Relaxed surfaces of Al2W3N6 (P6322)

Miller indices refer to the conventional cell with roughly a = 4.9 Å, c = 10.1 Å. A slab's termination, or an adsorbate's site, needn't be the most stable one. Unless it was free, the lattice is the bulk crystal's, which may come from another functional.

A (0001) slab (8 Al, 24 N and 12 W atoms), relaxed in r2SCAN with the first 24 atoms held:
44
Lattice="4.9294 0 0 -2.4647 4.269 0 0 0 35.0277" pbc="T T F"
Al 0 0 12.442
Al 0 2.846 12.442
N -0.75 1.417 13.658
N 1.612 2.911 13.658
N -0.863 4.21 13.658
W 3.264 0 14.978
W 0.833 1.442 14.978
W -1.632 2.827 14.978
N 1.602 0.059 16.297
N 4.077 1.358 16.297
N 1.715 2.852 16.297
Al 0 0 17.514
Al 2.465 1.423 17.514
N 3.327 0.059 18.73
N 0.852 1.358 18.73
N 3.214 2.852 18.73
W 1.665 0 20.05
W -0.833 1.442 20.05
W 1.632 2.827 20.05
N 0.75 1.417 21.369
N -1.612 2.911 21.369
N 0.863 4.21 21.369
Al 0 0 22.586
Al 0 2.846 22.586
Al 2.465 1.423 7.696
N 3.269 0.031 8.632
N 0.857 1.423 8.632
N 3.269 2.815 8.632
W -0.82 1.423 9.907
W 1.642 2.847 9.907
W -0.822 4.268 9.907
N 0.756 1.423 11.235
N -1.61 2.902 11.235
N 0.854 4.212 11.235
N -0.735 1.418 23.793
N 1.604 2.924 23.793
N -0.87 4.196 23.793
W 3.249 0.019 25.119
W 0.857 1.446 25.119
W 3.289 2.804 25.119
N -0.785 1.388 26.389
N 1.655 2.895 26.389
N -0.871 4.255 26.389
Al 0 0 27.327

A (0001) slab (16 Al, 48 N and 24 W atoms), relaxed in r2SCAN:
88
Lattice="4.9294 0 0 0 8.538 0 0 0 35.0277" pbc="T T F"
Al 4.875 0.031 7.637
Al 4.871 5.648 7.619
N 0.762 1.377 8.61
N 0.786 4.31 8.602
N 0.767 7.122 8.601
N 3.301 2.861 8.718
N 3.324 5.696 8.667
N 3.336 8.517 8.672
W 1.647 2.829 9.804
W 1.677 0.017 9.894
W 4.059 1.444 9.919
W 4.105 4.27 9.922
W 1.641 5.702 9.891
W 4.108 7.088 9.973
N 0.75 1.431 11.206
N 3.299 2.913 11.244
N 0.874 4.192 11.193
N 0.881 7.188 11.241
N 3.198 5.683 11.253
N 3.315 8.478 11.263
Al 0.009 0.013 12.431
Al 0.009 2.847 12.408
Al 2.456 4.254 12.424
Al 2.457 7.113 12.441
N 4.182 1.418 13.667
N 1.61 2.91 13.667
N 4.069 4.211 13.666
N 1.709 5.682 13.67
N 4.08 7.18 13.671
N 1.601 8.484 13.673
W 3.263 0 14.981
W 0.833 1.445 14.982
W 3.3 2.826 14.977
W 0.796 4.268 14.98
W 3.297 5.712 14.979
W 0.833 7.095 14.983
N 1.602 0.06 16.299
N 4.077 1.359 16.297
N 1.715 2.853 16.296
N 4.066 4.328 16.297
N 1.612 5.627 16.298
N 4.179 7.121 16.299
Al 0 0 17.515
Al 2.465 1.424 17.513
Al 2.464 4.269 17.513
Al 4.929 5.693 17.514
N 3.328 0.059 18.731
N 0.853 1.358 18.73
N 3.215 2.852 18.729
N 0.863 4.329 18.729
N 3.317 5.628 18.73
N 0.749 7.122 18.731
W 1.668 -0.001 20.048
W 4.097 1.443 20.048
W 1.632 2.826 20.045
W 4.131 4.269 20.047
W 1.632 5.714 20.046
W 4.094 7.095 20.051
N 0.755 1.413 21.358
N 3.314 2.911 21.357
N 0.864 4.215 21.355
N 3.212 5.687 21.361
N 0.855 7.179 21.361
N 3.325 8.48 21.362
Al 0.008 2.844 22.587
Al 2.456 4.282 22.596
Al 2.455 7.116 22.619
Al 0.009 8.523 22.604
N 4.196 1.414 23.775
N 1.584 2.919 23.786
N 4.079 4.209 23.765
N 1.715 5.7 23.821
N 4.095 7.182 23.784
N 1.59 8.461 23.835
W 3.289 0.001 25.105
W 0.824 1.433 25.137
W 3.286 2.819 25.055
W 0.788 4.286 25.133
W 3.335 5.714 25.109
W 0.818 7.098 25.224
N 4.093 7.13 26.309
N 1.679 0.041 26.426
N 4.07 1.427 26.361
N 1.697 2.853 26.426
N 4.058 4.248 26.356
N 1.703 5.646 26.418
Al 2.523 1.379 27.408
Al 2.52 4.3 27.391

A (0001) slab (8 Al, 24 N and 12 W atoms), relaxed in r2SCAN with the first 22 atoms held:
44
Lattice="4.9294 0 0 -2.4647 4.269 0 0 0 33.8113" pbc="T T F"
Al 0 0 12.442
Al 0 2.846 12.442
N -0.75 1.417 13.658
N 1.612 2.911 13.658
N -0.863 4.21 13.658
W 3.264 0 14.978
W 0.833 1.442 14.978
W -1.632 2.827 14.978
N 1.602 0.059 16.297
N 4.077 1.358 16.297
N 1.715 2.852 16.297
Al 0 0 17.514
Al 2.465 1.423 17.514
N 3.327 0.059 18.73
N 0.852 1.358 18.73
N 3.214 2.852 18.73
W 1.665 0 20.05
W -0.833 1.442 20.05
W 1.632 2.827 20.05
N 0.75 1.417 21.369
N -1.612 2.911 21.369
N 0.863 4.21 21.369
Al 0 0 7.367
Al 2.465 1.423 7.351
N 3.319 0.045 8.563
N 0.844 1.372 8.563
N 3.231 2.852 8.563
W 1.664 0.004 9.897
W 4.094 1.44 9.897
W 1.636 2.826 9.897
N 0.746 1.417 11.219
N -1.61 2.914 11.219
N 0.864 4.207 11.219
Al 0 0 22.621
Al 0 2.846 22.627
N -0.725 1.423 23.806
N 1.595 2.93 23.806
N -0.87 4.185 23.806
W 3.268 0.033 25.181
W 0.859 1.423 25.181
W 3.267 2.814 25.181
N -0.784 1.423 26.283
N 1.624 2.878 26.283
N -0.84 4.236 26.283

A (11-20) slab (20 Al, 60 N and 30 W atoms), relaxed in r2SCAN:
110
Lattice="8.538 0 0 0 10.1439 0 0 0 27.9299" pbc="T T F"
W 5.69 4.965 7.541
W 0 5.072 7.496
W 2.848 5.179 7.541
N 1.432 3.756 8.245
N 4.139 3.776 8.202
N 4.399 6.367 8.202
N 7.106 6.388 8.245
N 7.226 3.743 8.252
N 1.312 6.401 8.252
Al 2.871 2.535 9.177
Al 8.491 2.526 9.188
Al 0.047 7.618 9.188
Al 5.667 7.608 9.177
N 1.411 1.284 9.654
N 7.127 8.86 9.654
N 4.185 1.338 9.904
N 7.194 1.37 9.931
W 1.441 5.073 9.91
W 4.269 5.072 9.893
W 7.097 5.071 9.91
N 1.344 8.774 9.931
N 4.353 8.806 9.904
W 5.713 0.027 10.544
W 2.825 10.117 10.544
W 0 0 10.617
N 2.901 3.771 10.708
N 8.49 3.779 10.695
N 0.048 6.365 10.695
N 5.637 6.373 10.708
N 5.685 3.762 10.793
N 2.853 6.382 10.793
Al 4.266 2.506 11.505
Al 7.103 2.515 11.516
Al 1.435 7.629 11.516
Al 4.272 7.638 11.505
N 5.683 1.287 12.201
N 2.855 8.857 12.201
N 2.9 1.306 12.309
N 8.494 1.303 12.327
W 0 5.072 12.346
N 0.044 8.841 12.327
N 5.638 8.838 12.309
W 2.827 5.08 12.382
W 5.711 5.064 12.382
W 1.441 0.005 13.081
W 4.269 0 13.117
N 4.208 3.749 13.138
N 4.33 6.395 13.138
W 7.097 10.139 13.081
N 7.181 3.746 13.151
N 1.357 6.398 13.151
N 1.419 3.759 13.252
N 7.119 6.385 13.252
Al 0.004 2.536 13.965
Al 2.846 2.536 13.965
Al 5.692 7.608 13.965
Al 8.534 7.608 13.965
N 1.419 1.313 14.678
N 7.119 8.831 14.678
N 4.208 1.323 14.792
N 7.181 1.326 14.779
W 1.441 5.067 14.849
W 4.269 5.072 14.813
W 7.097 5.077 14.849
N 1.357 8.818 14.779
N 4.33 8.821 14.792
W 5.711 0.008 15.548
W 2.827 10.136 15.548
W 0 0 15.583
N 2.9 3.766 15.621
N 8.494 3.769 15.603
N 0.044 6.375 15.603
N 5.638 6.378 15.621
N 5.683 3.785 15.729
N 2.855 6.359 15.729
Al 4.266 2.566 16.425
Al 7.103 2.557 16.414
Al 1.435 7.586 16.414
Al 4.272 7.578 16.425
N 5.685 1.31 17.137
N 2.853 8.834 17.137
N 2.901 1.301 17.222
N 8.49 1.293 17.235
N 5.637 8.843 17.222
N 0.048 8.851 17.235
W 0 5.072 17.313
W 5.713 5.045 17.386
W 2.825 5.099 17.386
W 1.441 -0.001 18.02
W 4.269 0 18.037
W 7.097 0.001 18.02
N 4.185 3.734 18.026
N 7.194 3.702 17.999
N 1.344 6.442 17.999
N 4.353 6.41 18.026
N 1.411 3.788 18.275
N 7.127 6.356 18.275
Al 8.491 2.546 18.742
Al 0.047 7.598 18.742
Al 2.871 2.537 18.753
Al 5.667 7.607 18.753
N 1.432 1.316 19.685
N 4.139 1.296 19.728
N 7.226 1.329 19.678
N 1.312 8.815 19.678
N 4.399 8.848 19.728
N 7.106 8.828 19.685
W 0 0 20.434
W 5.69 0.107 20.389
W 2.848 10.037 20.389

A (10-13) slab (16 Al, 48 N and 24 W atoms), relaxed in r2SCAN with the first 35 atoms held:
88
Lattice="4.9294 0 0 2.4647 16.3376 0 0 0 25.2797" pbc="T T F"
W 5.762 8.317 10.662
N 1.602 10.313 10.764
Al 2.465 12.137 10.871
N 3.214 14.013 10.937
W 4.13 15.943 11.092
N 0.75 1.535 11.246
Al 4.929 3.411 11.313
N 4.067 5.235 11.42
W 3.297 7.231 11.522
N 4.18 9.156 11.681
Al 4.929 11.022 11.755
N 5.782 12.841 11.865
W 6.561 14.812 11.987
N 3.327 0.378 12.163
N 1.612 4.217 12.226
W 5.729 6.101 12.417
N 1.612 7.985 12.609
N 3.327 11.824 12.671
W 4.097 13.727 12.847
N 3.317 15.698 12.969
Al 4.929 1.18 13.08
N 4.18 3.046 13.153
W 3.297 4.97 13.313
N 4.067 6.967 13.415
Al 4.929 8.791 13.522
N 5.679 10.666 13.588
W 6.595 12.596 13.742
N 5.679 14.527 13.897
Al 2.465 0.064 13.963
N 1.602 1.888 14.07
W 0.833 3.885 14.172
N 1.715 5.809 14.332
Al 2.465 7.675 14.405
N 3.317 9.495 14.516
W 4.097 11.466 14.638
N 0.587 2.665 7.305
N 1.125 6.224 7.464
W 1.494 4.262 7.685
N 4.296 9.777 7.839
Al 5.157 7.884 7.899
N 3.876 13.762 7.905
W 3.515 11.826 8.111
N 3.124 0.96 8.273
Al 4.728 15.449 8.342
W 3.902 2.963 8.404
N 3.122 4.827 8.717
N 1.706 8.621 8.747
Al 2.489 6.637 8.758
W 5.856 10.626 8.883
N 6.775 12.458 9.075
Al 2.47 14.242 9.17
N 3.226 16.19 9.187
W 1.553 1.834 9.294
N 0.777 3.751 9.537
N 4.083 7.547 9.507
W 3.311 9.463 9.741
N 4.152 11.363 9.95
N 5.788 15.143 9.964
W 4.057 0.734 10.174
N 3.252 2.672 10.31
Al 2.446 4.483 10.48
N 1.701 6.4 10.531
N 3.332 13.371 14.789
N 4.095 0.905 14.898
W 3.282 2.785 15.07
N 4.083 4.685 15.294
N 5.748 8.429 15.297
W 1.594 10.342 15.525
N 5.808 12.362 15.686
N 4.185 16.051 15.758
Al 4.983 14.15 15.864
W 0.844 1.664 15.999
N 1.673 3.623 16.068
Al 2.487 5.566 16.095
N 3.163 7.344 16.141
W 3.967 9.209 16.414
N 3.199 11.116 16.527
Al 2.579 12.926 16.558
W 3.353 0.624 16.831
N 6.434 15.048 16.837
Al 5.136 4.39 16.933
N 4.193 2.597 16.962
W 1.544 7.957 17.169
N 1.141 5.996 17.391
N 5.588 9.576 17.495
N 3.874 13.888 17.46
W 3.248 15.661 17.479
N 1.723 0.972 17.9

A (11-22) slab (20 Al, 60 N and 30 W atoms), relaxed in r2SCAN:
110
Lattice="8.538 0 0 0 11.2782 0 0 0 26.0191" pbc="T T F"
N 2.972 4.919 7.425
N 1.331 7.54 7.766
N 4.347 7.634 7.766
N 1.367 1.579 8.323
N 4.112 1.682 8.258
W 5.771 2.921 8.256
W 8.444 3.08 8.28
W 2.753 3.267 8.281
N 7.17 1.521 8.413
Al 1.537 5.824 8.522
Al 4.233 5.882 8.527
Al 2.897 0.114 8.648
N 1.449 10.039 8.606
Al 8.524 0.032 8.674
W 2.844 8.465 8.85
N 7.228 9.901 8.77
W 5.666 8.493 8.898
N 4.201 9.998 8.877
W 0.089 8.411 8.95
N 4.418 3.976 9.439
N 7.093 3.923 9.543
N 1.311 3.981 9.531
N 5.645 6.519 9.822
N 2.864 6.582 9.784
N 0.049 6.494 9.859
W 1.435 2.033 10.444
W 4.244 2.068 10.416
W 7.091 2.025 10.472
N 2.894 0.538 10.584
N 8.477 0.512 10.591
N 5.677 0.481 10.673
Al 0.008 4.713 10.796
Al 5.678 4.709 10.769
Al 4.253 10.323 10.793
Al 7.109 10.302 10.766
N 5.691 8.909 10.906
N 2.905 8.864 11.026
N 8.491 8.859 11.033
W 1.448 7.343 11.136
W 7.099 7.344 11.113
W 4.272 7.332 11.159
N 0.06 2.893 11.715
N 5.609 2.89 11.72
N 2.84 2.848 11.81
N 7.116 5.463 11.972
N 1.362 5.418 12.08
N 4.325 5.413 12.079
W 8.535 0.972 12.642
W 2.827 0.967 12.668
W 5.708 0.958 12.672
N 4.211 10.719 12.775
N 7.175 10.715 12.793
N 1.417 10.675 12.879
Al 1.416 3.611 13.01
Al 4.274 3.611 13.01
Al 2.845 9.25 13.01
Al 8.534 9.25 13.01
N 1.417 7.825 13.14
N 4.211 7.781 13.244
N 7.175 7.785 13.226
W 5.708 6.264 13.347
W 8.535 6.25 13.377
W 2.827 6.255 13.351
N 1.362 1.804 13.939
N 4.325 1.809 13.94
N 7.116 1.759 14.047
N 2.84 4.373 14.209
N 0.06 4.329 14.304
N 5.609 4.331 14.299
W 1.448 11.157 14.883
W 4.272 11.168 14.86
W 7.099 11.156 14.906
N 2.905 9.636 14.993
N 8.491 9.641 14.986
N 5.691 9.591 15.113
Al 0.008 2.509 15.223
Al 5.678 2.513 15.25
Al 4.253 8.177 15.226
N 5.677 6.741 15.346
Al 7.109 8.198 15.253
N 2.894 6.683 15.435
N 8.477 6.709 15.429
W 7.091 5.197 15.547
W 1.435 5.188 15.575
W 4.244 5.154 15.603
N 2.864 0.64 16.235
N 0.049 0.728 16.16
N 5.645 0.703 16.197
N 1.311 3.24 16.488
N 7.093 3.299 16.476
N 4.418 3.245 16.58
N 4.201 8.502 17.142
W 5.666 10.007 17.121
W 0.089 10.089 17.069
N 7.228 8.599 17.249
W 2.844 10.035 17.169
Al 8.524 7.19 17.345
Al 2.897 7.108 17.371
N 1.449 8.461 17.413
Al 4.233 1.34 17.492
Al 1.537 1.397 17.497
N 7.17 5.701 17.606
W 2.753 3.955 17.738
W 8.444 4.142 17.739
N 1.367 5.643 17.696
W 5.771 4.301 17.763
N 4.112 5.539 17.761
N 4.347 10.866 18.253
N 1.331 10.96 18.253
N 2.972 2.303 18.594
